Relaxed structures from a DFT study of interstitial H near the interface of HfO2/SiO2 on Si0.75Ge0.25(001) strained to Si

They can include metastable forms and reference structures, such as a clean host or a free molecule. Learned potentials proposed many of the starting structures, and made any amorphous part.

A periodic cell (Ge22H5Hf33O130Si100, net moment 1 μB), relaxed in HSE06:
290
Lattice="10.8885 0 0 0 10.8885 0 1.0626 -0.3853 38.1647" pbc="T T T"
O 2.87 2.706 0.083
O 8.345 8.121 0.142
Si 4.06 3.814 0.221
Si 9.514 9.25 0.197
Si 1.603 1.718 0.336
Si 2.019 7.04 0.294
Si 4.082 9.376 0.284
Si 7.23 6.976 0.404
Si 7.518 1.787 0.498
Si 9.147 3.558 0.505
Si 0.267 8.117 1.507
Ge 2.834 0.033 1.554
Si 8.569 0.042 1.612
Si 5.691 2.751 1.623
Si 3.087 5.463 1.611
Ge 5.609 8.172 1.626
Ge 8.311 5.379 1.748
Ge 0.081 2.745 1.772
Si 4.301 1.353 2.945
Ge 7.076 9.605 2.929
Ge 1.573 4.204 3.002
Si 9.829 6.774 2.967
Si 1.53 9.505 2.981
Si 6.923 4.073 3.144
Si 4.358 6.752 3.068
Si 9.783 1.28 3.182
Si 5.683 0.03 4.319
Si 2.916 8.115 4.303
Ge 8.42 8.149 4.343
Ge 2.946 2.726 4.364
Si 8.352 2.701 4.432
Si 0.209 5.495 4.444
Si 5.662 5.46 4.516
Si 0.27 10.83 4.482
Si 4.516 9.3 5.528
Si 1.528 1.429 5.806
Si 6.974 1.36 5.76
Si 4.259 4.108 5.787
Si 9.719 4.104 5.788
Si 1.572 6.849 5.759
Si 7.069 6.807 5.818
Si 9.738 9.52 5.777
H 3.623 10.244 6.5
Ge 8.356 0.007 7.143
Ge 5.605 2.721 7.145
Si 11.065 2.761 7.174
Ge 2.901 5.478 7.167
Si 8.415 5.471 7.174
Si 5.707 8.142 7.166
Ge 11.069 8.155 7.166
Si 2.694 0.327 7.455
Si 9.721 1.384 8.538
Ge 6.983 4.135 8.545
Si 4.303 6.83 8.542
Si 1.526 4.12 8.559
Si 9.713 6.816 8.603
Ge 1.486 9.57 8.621
Si 6.992 9.551 8.559
Si 4.29 1.466 8.673
Si 5.675 0.042 9.941
Si 8.343 8.203 9.944
Si 10.976 0.022 9.964
Ge 8.338 2.714 9.957
Si 2.927 2.858 9.956
Si 5.612 5.487 9.95
Si 11.082 5.47 9.954
Ge 2.957 8.192 9.962
Si 1.532 1.417 11.139
Si 9.688 4.132 11.286
Si 1.543 6.83 11.335
Si 6.967 6.85 11.285
Si 4.359 9.581 11.298
Si 6.977 1.362 11.408
Si 4.287 4.167 11.396
Si 9.643 9.564 11.388
Ge 2.939 0.127 12.512
Ge 11.036 2.678 12.554
Ge 8.315 5.495 12.688
Si 2.956 5.58 12.73
Si 11.07 8.202 12.685
Si 8.296 -0.004 12.824
Si 5.635 2.755 12.768
Ge 5.669 8.209 12.757
Ge 1.543 4.099 13.889
Si 1.624 9.613 13.876
Si 9.744 1.336 14.072
Si 4.265 1.351 14.079
Si 9.718 6.868 14.078
Si 6.965 4.123 14.155
Si 4.221 6.942 14.205
Ge 7.003 9.542 14.371
Si 2.616 2.52 15.231
Si 10.888 5.23 15.232
Si 0.525 0.194 15.297
Si 8.684 2.988 15.318
Si 3.237 8.794 15.355
Si 5.024 10.441 15.408
Si 5.826 5.773 15.452
Si 8.232 7.848 15.634
O 1.543 1.396 15.73
O 9.786 4.121 15.789
O 7.048 6.762 15.889
H 0.758 5.838 16.343
O 3.043 3.311 16.58
O 8.143 2.217 16.654
O 11.175 10.264 16.703
H 5.259 -0.015 16.816
O 2.453 8.665 16.822
O 5.115 5.404 16.871
O 8.884 8.08 17.127
Si 1.258 9.38 17.675
Si 2.573 3.393 18.122
O 6.45 3.541 18.074
Si 7.844 2.723 18.159
O 1.053 3.991 18.233
O 10.029 5.925 18.173
Si 5.299 4.653 18.279
Si 9.776 7.511 18.364
O 11.203 8.27 18.375
O 9.207 3.485 18.637
O 2.658 1.919 18.748
O 3.808 4.231 18.787
Si 10.487 4.498 18.807
O 1.949 10.279 18.828
O 7.462 1.497 19.113
O 5.932 5.577 19.45
Si 2.048 0.765 19.678
O 9.002 7.753 19.796
O 11.434 1.268 20.049
O 6.655 10.074 20.129
Si 7.521 0.545 20.403
O 10.703 4.72 20.38
O 9.112 0.251 20.607
O 2.913 0.58 21.023
Si 6.369 5.188 20.962
Si 10.375 1.026 21.216
O 7.808 4.532 21.242
Si 9.183 7.985 21.391
Hf 5.987 8.794 21.452
O 5.263 4.163 21.592
O 6.365 6.658 21.666
O 7.056 1.208 21.791
O 3.233 5.76 21.828
O 10.345 8.94 21.78
Hf 9.696 4.457 21.988
O 4.145 8.226 22.043
O 10.018 2.407 22.06
O 9.302 6.57 22.232
O 7.837 8.557 22.205
O 2.841 3.147 22.33
O 1.548 7.708 22.308
Si 3.873 4.371 22.352
O 11.031 0.274 22.493
Si 3.006 7.189 22.531
O 5.402 10.255 22.733
Hf 3.127 1.033 22.933
O 11.265 4.8 23.308
Hf 0.69 9.234 23.291
O 2.586 9.958 23.441
Hf 7.564 6.63 23.489
Hf 6.569 0.843 23.681
O 4.881 1.932 23.733
O 1.575 1.815 23.877
O 3.829 4.601 24.006
O 6.459 5.002 23.984
Hf 10.426 1.538 24.11
O 8.842 4.859 24.105
O 8.395 1.977 24.161
O 3.337 7.209 24.203
O 5.868 7.601 24.212
Hf 1.833 3.825 24.332
Hf 4.435 9.189 24.284
O 11.453 7.823 24.819
Hf 10.415 6.027 24.887
O 8.719 7.433 24.943
O 10.633 10.605 24.892
O 6.214 10.147 25.047
Hf 5.032 5.91 25.15
O 3.706 0.322 25.227
Hf 7.488 3.601 25.174
O 10.996 3.058 25.416
O 1.366 5.478 25.612
O 6.565 1.668 25.684
Hf 4.528 2.179 25.866
O 2.705 2.999 26.046
O 5.574 3.998 26.09
Hf 2.148 7.308 26.166
O 3.702 8.765 26.184
O 6.692 6.254 26.487
O 3.745 6.016 26.666
O 8.604 9.755 26.678
O 9.779 5.984 26.763
Hf 6.82 -0.258 26.909
Hf 8.294 7.568 26.942
Hf 10.522 10.416 26.945
O 1.453 0.761 27.013
O 1.274 9.109 27.03
O 7.978 3.74 27.068
Hf 3.014 10.459 27.07
O 9.925 1.444 27.197
Hf 0.932 2.699 27.314
O 4.687 0.884 27.505
O 6.501 8.808 27.716
Hf 6.505 4.903 28.056
O 1.936 6.888 28.223
O 9.968 7.918 28.179
O 7.257 1.124 28.337
O 10.381 3.898 28.356
Hf 8.868 2.483 28.536
O 2.237 3.771 28.473
O 4.904 3.663 28.626
Hf 3.372 5.456 28.648
O 8.019 6.158 28.705
Hf 9.951 5.841 28.902
O 5.212 6.382 29.002
O 2.767 9.701 29.031
O 10.618 10.313 29.024
Hf 0.826 8.494 29.131
Hf 5.593 1.865 29.356
O 0.919 1.852 29.514
Hf 5.768 8.318 29.547
O 7.294 3.448 29.566
O 5.402 10.465 29.803
O 3.728 1.489 30.053
O 11.063 6.916 30.265
O 9.264 1.851 30.423
Hf 2.356 2.952 30.354
O 2.892 5.086 30.531
O 7.38 8.201 30.53
Hf 10.892 0.466 30.736
Hf 3.608 10.347 30.679
O 9.543 4.625 30.911
O 0.899 9.336 31.037
O 4.413 8.463 31.051
O 5.856 2.468 31.399
Hf 7.929 3.215 31.555
O 1.945 0.821 31.756
O 1.066 3.661 31.817
Si 10.585 4.468 32.123
Si 7.718 8.387 32.096
O 3.513 3.365 32.212
O 7.077 4.898 32.243
Hf 11.164 7.838 32.292
O 9.883 0.076 32.431
O 2.402 7.188 32.414
O 9.175 7.823 32.352
O 7.471 9.929 32.482
Hf 2.519 5.162 32.611
Si 4.829 2.572 32.665
O 7.817 1.682 32.792
O 11.245 5.785 32.768
O 6.512 7.567 32.909
O 3.214 9.814 32.855
O 4.248 1.093 33.03
Si 8.417 0.224 33.084
Si 2.741 0.447 33.145
O 4.739 5.93 33.098
Hf 4.06 7.928 33.115
O 9.779 3.556 33.23
Si 6.386 5.919 33.248
O 5.429 3.279 34.004
O 11.197 8.687 34.084
O 1.92 0.754 34.461
O 2.453 5.171 34.571
O 8.278 0.039 34.706
O 7.195 5.823 34.66
Si 9.989 3.403 34.889
O 3.426 7.583 34.971
O 11.513 2.852 35.235
O 8.799 2.472 35.422
O 9.637 4.878 35.427
O 9.274 7.435 35.399
O 3.489 2.494 35.489
Si 5.114 2.748 35.528
Si 10.771 8.104 35.515
O 6.201 1.525 35.65
Si 1.957 1.921 35.594
Si 8.498 6.033 35.618
Si 2.453 6.42 35.591
Si 7.813 1.21 35.714
O 11.834 6.943 35.868
O 5.453 3.732 36.783
O 10.84 9.172 36.766
O 1.866 1.226 37.052
O 2.855 5.851 37.062
O 7.887 5.966 37.118
O 8.12 0.759 37.223
H 5.785 9.575 37.243
H 10.701 3.608 37.35
O 4.033 7.892 37.981

A periodic cell (Ge22H5Hf33O130Si100, net moment 1 μB), relaxed in HSE06:
290
Lattice="10.8885 0 0 0 10.8885 0 1.0626 -0.3853 38.1647" pbc="T T T"
O 2.842 2.761 0.08
O 8.343 8.106 0.145
Si 4.036 3.866 0.217
Si 9.469 9.273 0.214
Si 1.589 1.753 0.32
Si 1.994 7.064 0.288
Si 4.072 9.377 0.272
Si 7.202 6.994 0.423
Si 7.502 1.802 0.485
Si 9.134 3.568 0.492
Ge 2.814 0.044 1.516
Si 0.247 8.149 1.514
Si 5.68 2.786 1.591
Si 3.058 5.51 1.633
Si 8.488 0.05 1.658
Ge 5.59 8.214 1.672
Ge 0.062 2.759 1.766
Ge 8.292 5.382 1.752
Si 4.261 1.4 2.86
Ge 1.524 4.246 2.986
Si 9.784 6.815 2.957
Si 1.531 9.517 2.981
Ge 6.962 9.687 3.04
Si 6.913 4.072 3.147
Si 4.34 6.786 3.107
Si 9.776 1.282 3.17
Ge 2.911 2.751 4.317
Si 8.369 2.702 4.422
Si 0.168 5.523 4.445
Si 2.91 8.16 4.365
Ge 8.373 8.187 4.371
Si 5.651 5.457 4.521
Si 0.266 10.835 4.473
Si 5.377 0.246 4.624
H 4.421 1.159 5.48
Si 1.618 1.348 5.79
Si 7.064 1.365 5.8
Si 4.277 4.061 5.773
Si 9.745 4.076 5.785
Si 1.575 6.824 5.759
Si 7.057 6.798 5.832
Si 4.267 9.438 5.819
Si 9.773 9.494 5.784
Si 2.979 0.001 7.165
Ge 8.407 -0.031 7.161
Si 0.233 2.706 7.152
Ge 5.658 2.706 7.16
Ge 2.926 5.442 7.155
Si 8.426 5.448 7.181
Ge 0.209 8.126 7.185
Si 5.678 8.134 7.19
Si 9.761 1.361 8.54
Si 1.554 4.08 8.546
Si 4.313 1.343 8.572
Ge 7.003 4.124 8.565
Si 4.318 6.785 8.56
Si 9.737 6.781 8.601
Si 7.02 9.513 8.563
Ge 1.571 9.569 8.562
Si 5.701 0.009 9.931
Si 11.039 -0.012 9.933
Si 2.964 2.767 9.89
Si 11.108 5.427 9.947
Si 8.37 8.165 9.944
Ge 8.367 2.688 9.953
Si 5.635 5.457 9.969
Ge 2.967 8.16 9.957
Si 1.57 1.379 11.133
Si 9.716 4.096 11.285
Si 1.571 6.786 11.327
Si 6.993 6.819 11.293
Si 4.387 9.542 11.286
Si 7.01 1.322 11.396
Si 4.315 4.086 11.359
Si 9.698 9.525 11.359
Ge 2.974 0.088 12.507
Ge 11.07 2.64 12.544
Si 2.988 5.516 12.7
Ge 8.343 5.459 12.689
Si 11.103 8.159 12.678
Si 8.341 -0.044 12.8
Si 5.667 2.708 12.761
Ge 5.694 8.178 12.754
Ge 1.571 4.059 13.882
Si 1.653 9.575 13.867
Si 4.296 1.312 14.079
Si 9.774 1.3 14.061
Si 6.989 4.086 14.15
Si 9.747 6.834 14.075
Si 4.246 6.894 14.184
Ge 7.04 9.508 14.354
Si 2.644 2.484 15.226
Si 10.917 5.193 15.225
Si 0.553 0.157 15.287
Si 8.711 2.951 15.31
Si 3.264 8.752 15.346
Si 5.85 5.74 15.442
Si 5.057 10.397 15.399
Si 8.257 7.815 15.626
O 1.573 1.355 15.722
O 9.813 4.084 15.779
O 7.072 6.729 15.88
H 0.786 5.796 16.339
O 8.169 2.186 16.65
O 3.056 3.281 16.577
O 11.198 10.229 16.693
H 5.292 -0.066 16.808
O 2.482 8.638 16.818
O 5.129 5.383 16.861
O 8.903 8.057 17.12
Si 1.283 9.351 17.668
Si 7.86 2.703 18.149
Si 2.587 3.369 18.118
O 6.47 3.526 18.054
O 1.068 3.971 18.236
O 10.044 5.903 18.166
Si 5.314 4.632 18.268
Si 9.796 7.491 18.358
O 11.226 8.242 18.368
O 9.222 3.464 18.633
O 2.666 1.896 18.749
O 3.825 4.205 18.779
Si 10.501 4.478 18.805
O 1.962 10.256 18.825
O 7.469 1.484 19.11
O 5.942 5.555 19.443
Si 2.052 0.743 19.676
O 9.021 7.739 19.788
O 11.435 1.245 20.042
O 6.653 10.068 20.129
Si 7.52 0.538 20.403
O 10.708 4.706 20.378
O 9.11 0.243 20.613
O 2.91 0.567 21.026
Si 6.366 5.179 20.961
Si 10.377 1.018 21.214
O 7.805 4.526 21.25
Si 9.187 7.978 21.384
Hf 5.983 8.789 21.451
O 5.258 4.158 21.592
O 6.357 6.652 21.659
O 7.051 1.205 21.788
O 3.23 5.758 21.829
O 10.341 8.94 21.781
Hf 9.696 4.453 21.985
O 4.139 8.226 22.041
O 10.019 2.402 22.055
O 9.303 6.564 22.229
O 7.836 8.546 22.193
O 2.834 3.146 22.329
O 1.543 7.705 22.31
Si 3.868 4.367 22.352
O 11.035 0.273 22.495
Si 3.002 7.188 22.531
O 5.405 10.25 22.733
Hf 3.117 1.034 22.934
O 11.259 4.801 23.308
Hf 0.686 9.233 23.292
O 2.583 9.956 23.444
Hf 7.56 6.627 23.481
Hf 6.563 0.845 23.678
O 4.874 1.932 23.728
O 1.568 1.819 23.881
O 3.823 4.597 24.007
O 6.452 5.004 23.984
Hf 10.42 1.541 24.108
O 8.836 4.86 24.105
O 8.389 1.98 24.158
O 3.334 7.208 24.203
O 5.864 7.603 24.203
Hf 1.826 3.829 24.335
Hf 4.431 9.19 24.282
O 11.445 7.826 24.82
Hf 10.407 6.03 24.886
O 8.709 7.435 24.938
O 10.623 10.61 24.892
Hf 5.024 5.915 25.148
O 6.202 10.153 25.051
O 3.694 0.332 25.225
Hf 7.481 3.604 25.172
O 10.986 3.062 25.417
O 1.357 5.482 25.613
O 6.556 1.675 25.682
Hf 4.519 2.186 25.861
O 2.696 3.005 26.05
O 5.567 4.005 26.09
Hf 2.139 7.314 26.168
O 3.691 8.772 26.182
O 6.678 6.267 26.486
O 3.737 6.023 26.666
O 8.592 9.763 26.676
O 9.769 5.995 26.762
Hf 6.81 -0.247 26.91
Hf 8.284 7.577 26.938
Hf 10.511 10.424 26.946
O 1.44 0.77 27.015
O 1.264 9.118 27.03
O 7.968 3.751 27.067
Hf 3.003 10.468 27.067
O 9.912 1.452 27.201
Hf 0.92 2.708 27.317
O 4.675 0.897 27.504
O 6.487 8.822 27.719
Hf 6.493 4.916 28.053
O 1.924 6.897 28.224
O 9.959 7.931 28.176
O 7.243 1.138 28.338
O 10.368 3.911 28.357
Hf 8.855 2.496 28.535
O 2.223 3.781 28.477
O 4.89 3.68 28.626
Hf 3.361 5.464 28.649
O 8.008 6.171 28.7
Hf 9.94 5.856 28.901
O 5.199 6.395 29.003
O 2.756 9.713 29.03
O 10.604 10.324 29.025
Hf 0.815 8.506 29.133
Hf 5.577 1.879 29.355
O 0.902 1.865 29.513
Hf 5.749 8.332 29.547
O 7.28 3.464 29.564
O 5.386 10.483 29.805
O 3.712 1.507 30.053
O 11.046 6.934 30.268
O 9.249 1.869 30.424
Hf 2.336 2.967 30.359
O 2.876 5.101 30.532
O 7.359 8.209 30.531
Hf 10.874 0.481 30.736
Hf 3.592 10.365 30.678
O 9.524 4.645 30.91
O 0.885 9.354 31.04
O 4.397 8.482 31.055
O 5.836 2.494 31.397
Hf 7.909 3.239 31.553
O 1.929 0.843 31.753
O 1.044 3.683 31.819
Si 10.565 4.493 32.124
Si 7.696 8.405 32.095
O 3.491 3.383 32.218
O 7.058 4.921 32.247
Hf 11.143 7.863 32.299
O 9.863 0.092 32.43
O 2.381 7.211 32.415
O 9.155 7.844 32.354
O 7.449 9.95 32.472
Hf 2.498 5.184 32.611
Si 4.812 2.594 32.664
O 7.8 1.704 32.785
O 11.224 5.809 32.769
O 6.492 7.588 32.914
O 3.194 9.837 32.858
O 4.234 1.114 33.029
Si 8.394 0.244 33.076
Si 2.725 0.472 33.142
O 4.716 5.951 33.101
Hf 4.038 7.95 33.12
O 9.753 3.589 33.234
Si 6.363 5.939 33.252
O 5.416 3.303 34.001
O 11.166 8.71 34.094
O 1.899 0.788 34.454
O 2.42 5.198 34.572
O 8.245 0.059 34.698
O 7.165 5.845 34.669
Si 9.963 3.432 34.892
O 3.399 7.604 34.974
O 11.492 2.887 35.229
O 8.782 2.489 35.42
O 9.6 4.901 35.444
O 9.243 7.457 35.411
O 3.471 2.528 35.481
Si 5.096 2.783 35.527
Si 10.738 8.131 35.528
Si 1.937 1.958 35.584
Si 8.462 6.058 35.632
Si 2.422 6.444 35.595
Si 7.793 1.229 35.711
O 6.183 1.561 35.664
O 11.808 6.976 35.881
O 5.425 3.779 36.777
O 10.795 9.2 36.782
O 1.848 1.262 37.041
O 2.822 5.866 37.064
O 7.843 6.002 37.132
O 8.113 0.762 37.214
H 5.797 9.556 37.233
H 10.691 3.63 37.343
O 4.02 7.9 37.963

A periodic cell (Ge22H5Hf33O130Si100, charge -1), relaxed in HSE06:
290
Lattice="10.8885 0 0 0 10.8885 0 1.0626 -0.3853 38.1647" pbc="T T T"
O 2.84 2.737 0.07
O 8.326 8.108 0.124
Si 4.038 3.835 0.243
Si 9.476 9.255 0.221
Si 1.589 1.732 0.348
Si 2 7.067 0.307
Si 4.064 9.386 0.304
Si 7.201 6.979 0.424
Si 7.481 1.787 0.515
Si 9.115 3.553 0.513
Si 0.242 8.128 1.523
Ge 2.818 0.045 1.57
Si 8.503 0.032 1.634
Si 5.655 2.749 1.639
Si 3.065 5.498 1.627
Ge 5.589 8.182 1.653
Ge 0.06 2.756 1.775
Ge 8.286 5.378 1.758
Si 4.273 1.36 2.977
Ge 1.553 4.226 2.996
Si 9.799 6.779 2.979
Si 1.513 9.507 2.997
Ge 7.013 9.629 2.997
Si 4.336 6.775 3.106
Si 9.751 1.278 3.167
Si 6.9 4.071 3.156
Si 5.586 0.028 4.418
Ge 2.898 2.737 4.366
Si 8.336 2.69 4.436
Si 0.191 5.499 4.447
Si 2.904 8.147 4.364
Ge 8.393 8.153 4.357
Si 5.636 5.452 4.533
Si 0.224 10.83 4.473
Si 4.308 9.444 5.746
Si 1.512 1.391 5.782
Si 6.965 1.357 5.775
Si 4.246 4.084 5.803
Si 9.719 4.087 5.785
Si 1.547 6.848 5.773
Si 7.045 6.807 5.832
Si 9.74 9.496 5.794
H 4.143 1.149 5.912
Si 3.209 0.27 6.91
Ge 8.358 -0.005 7.141
Ge 5.634 2.736 7.177
Si 11.062 2.729 7.172
Ge 2.9 5.477 7.165
Si 8.435 5.488 7.176
Si 5.66 8.148 7.177
Ge 0.239 8.203 7.21
Ge 1.707 9.722 8.434
Si 9.73 1.356 8.546
Si 1.535 4.096 8.548
Ge 7.019 4.147 8.55
Si 4.324 1.402 8.636
Si 4.302 6.811 8.564
Si 9.754 6.825 8.588
Si 6.999 9.528 8.558
Si 5.693 0.021 9.948
Si 11.064 -0.026 9.876
Si 2.94 2.795 9.916
Si 11.1 5.454 9.945
Ge 2.935 8.212 9.917
Si 8.367 8.187 9.934
Ge 8.357 2.7 9.955
Si 5.631 5.472 9.951
Si 1.537 1.387 11.123
Si 9.708 4.116 11.279
Si 1.571 6.821 11.31
Si 6.985 6.839 11.279
Si 4.367 9.548 11.282
Si 9.706 9.553 11.334
Si 7.004 1.339 11.402
Si 4.306 4.117 11.359
Ge 2.957 0.107 12.494
Ge 11.058 2.659 12.542
Si 2.98 5.547 12.695
Ge 8.333 5.48 12.677
Ge 5.685 8.193 12.746
Si 11.094 8.182 12.666
Si 8.347 -0.026 12.792
Si 5.654 2.728 12.756
Ge 1.566 4.079 13.875
Si 1.643 9.595 13.865
Si 4.283 1.329 14.068
Si 9.767 1.32 14.064
Si 6.983 4.106 14.141
Si 9.74 6.853 14.065
Si 4.241 6.911 14.185
Ge 7.038 9.526 14.342
Si 2.637 2.501 15.219
Si 10.907 5.21 15.214
Si 0.55 0.18 15.286
Si 8.704 2.974 15.303
Si 3.26 8.771 15.337
Si 5.85 5.757 15.437
Si 5.052 10.416 15.385
Si 8.25 7.832 15.617
O 1.568 1.378 15.738
O 9.805 4.104 15.789
O 7.067 6.747 15.894
H 0.769 5.814 16.336
O 3.061 3.292 16.578
O 8.157 2.215 16.651
O 11.196 10.253 16.701
H 5.283 -0.045 16.797
O 2.482 8.655 16.819
O 5.14 5.385 16.864
O 8.9 8.069 17.122
Si 1.282 9.367 17.661
Si 2.591 3.381 18.112
O 6.468 3.531 18.102
Si 7.863 2.715 18.152
O 1.071 3.981 18.241
O 10.045 5.918 18.182
Si 5.313 4.644 18.272
Si 9.796 7.507 18.352
O 11.224 8.26 18.372
O 9.225 3.475 18.646
O 2.67 1.912 18.757
O 3.823 4.22 18.785
Si 10.504 4.489 18.802
O 1.962 10.265 18.831
O 7.491 1.484 19.111
O 5.933 5.574 19.452
Si 2.055 0.753 19.672
O 9.025 7.753 19.794
O 11.438 1.255 20.049
O 6.661 10.073 20.136
Si 7.529 0.544 20.405
O 10.714 4.71 20.381
O 9.116 0.241 20.634
O 2.912 0.576 21.027
Si 6.369 5.184 20.96
Si 10.385 1.021 21.22
O 7.809 4.533 21.254
Si 9.191 7.981 21.387
Hf 5.991 8.789 21.448
O 5.264 4.161 21.598
O 6.361 6.653 21.67
O 7.053 1.212 21.789
O 3.235 5.762 21.835
O 10.342 8.941 21.8
Hf 9.703 4.456 21.982
O 10.026 2.404 22.065
O 4.147 8.228 22.052
O 9.309 6.567 22.233
O 7.839 8.547 22.2
O 2.838 3.15 22.335
O 1.55 7.709 22.317
Si 3.873 4.371 22.355
O 11.049 0.277 22.5
Si 3.008 7.19 22.537
O 5.415 10.249 22.735
Hf 3.121 1.035 22.931
O 11.265 4.8 23.314
Hf 0.693 9.236 23.299
O 2.592 9.959 23.449
Hf 7.566 6.625 23.484
Hf 6.569 0.845 23.677
O 4.879 1.929 23.731
O 1.577 1.82 23.887
O 3.829 4.6 24.01
O 6.459 5.002 23.989
Hf 10.429 1.542 24.112
O 8.843 4.861 24.112
O 8.397 1.978 24.164
O 3.34 7.209 24.209
O 5.872 7.6 24.215
Hf 1.833 3.829 24.339
Hf 4.44 9.19 24.286
O 11.453 7.826 24.827
Hf 10.413 6.03 24.89
O 8.716 7.434 24.944
O 10.631 10.609 24.897
O 6.214 10.152 25.052
O 3.706 0.326 25.234
Hf 7.489 3.602 25.177
Hf 5.032 5.912 25.154
O 10.995 3.06 25.422
O 1.365 5.481 25.617
O 6.564 1.673 25.684
Hf 4.527 2.18 25.867
O 2.705 3.003 26.053
O 5.574 4.001 26.094
Hf 2.148 7.311 26.174
O 3.701 8.769 26.187
O 6.689 6.261 26.492
O 3.744 6.019 26.67
O 8.601 9.76 26.682
O 9.778 5.992 26.767
Hf 6.818 -0.249 26.913
Hf 8.293 7.572 26.944
O 1.451 0.765 27.017
O 1.274 9.114 27.036
Hf 10.52 10.421 26.953
O 7.977 3.747 27.072
Hf 3.013 10.463 27.076
O 9.922 1.448 27.205
Hf 0.93 2.703 27.324
O 4.687 0.891 27.509
O 6.494 8.82 27.721
Hf 6.504 4.91 28.061
O 1.939 6.897 28.229
O 9.966 7.927 28.182
O 7.254 1.134 28.34
O 10.379 3.907 28.359
Hf 8.867 2.491 28.544
O 2.234 3.778 28.478
O 4.902 3.676 28.631
Hf 3.372 5.46 28.656
O 8.017 6.168 28.706
Hf 9.949 5.849 28.911
O 5.211 6.391 29.006
O 2.765 9.713 29.039
O 10.615 10.32 29.029
Hf 0.824 8.501 29.14
Hf 5.59 1.875 29.366
O 0.913 1.86 29.513
O 7.293 3.458 29.57
Hf 5.759 8.329 29.552
O 5.402 10.483 29.812
O 3.722 1.503 30.051
O 11.061 6.923 30.267
O 9.263 1.862 30.426
Hf 2.347 2.963 30.363
O 2.886 5.094 30.534
O 7.37 8.205 30.531
Hf 10.886 0.475 30.745
Hf 3.607 10.363 30.688
O 9.537 4.64 30.909
O 0.887 9.345 31.045
O 4.406 8.478 31.053
O 5.844 2.489 31.402
Hf 7.922 3.231 31.566
O 1.937 0.834 31.754
O 1.053 3.673 31.82
Si 10.574 4.482 32.128
Si 7.708 8.392 32.098
O 3.5 3.374 32.217
O 7.065 4.912 32.242
O 9.166 7.827 32.345
Hf 11.156 7.853 32.313
O 9.872 0.087 32.433
O 2.392 7.201 32.415
O 7.465 9.936 32.477
Hf 2.51 5.174 32.624
Si 4.82 2.587 32.673
O 7.804 1.687 32.779
O 11.236 5.797 32.772
O 6.502 7.577 32.911
O 3.201 9.827 32.854
O 4.241 1.101 33.017
Si 8.405 0.233 33.087
Si 2.732 0.461 33.148
O 4.726 5.942 33.098
Hf 4.048 7.94 33.128
O 9.759 3.571 33.228
Si 6.373 5.928 33.255
O 5.417 3.295 34.009
O 11.168 8.705 34.094
O 1.907 0.77 34.458
O 2.443 5.19 34.575
O 8.256 0.05 34.705
O 7.177 5.831 34.664
Si 9.971 3.413 34.897
O 3.408 7.597 34.97
O 11.498 2.864 35.223
O 8.777 2.479 35.405
O 9.616 4.891 35.423
O 9.251 7.444 35.395
O 3.473 2.511 35.472
Si 5.098 2.766 35.542
Si 10.743 8.119 35.533
O 6.181 1.536 35.641
Si 1.943 1.934 35.602
Si 8.476 6.043 35.635
Si 2.434 6.436 35.606
Si 7.792 1.219 35.721
O 11.812 6.955 35.853
O 5.438 3.746 36.791
O 10.813 9.18 36.78
O 1.856 1.235 37.049
O 2.834 5.872 37.069
O 7.86 5.973 37.125
O 8.098 0.77 37.222
H 10.645 3.592 37.343
H 5.779 9.581 37.263
O 4.01 7.915 37.97
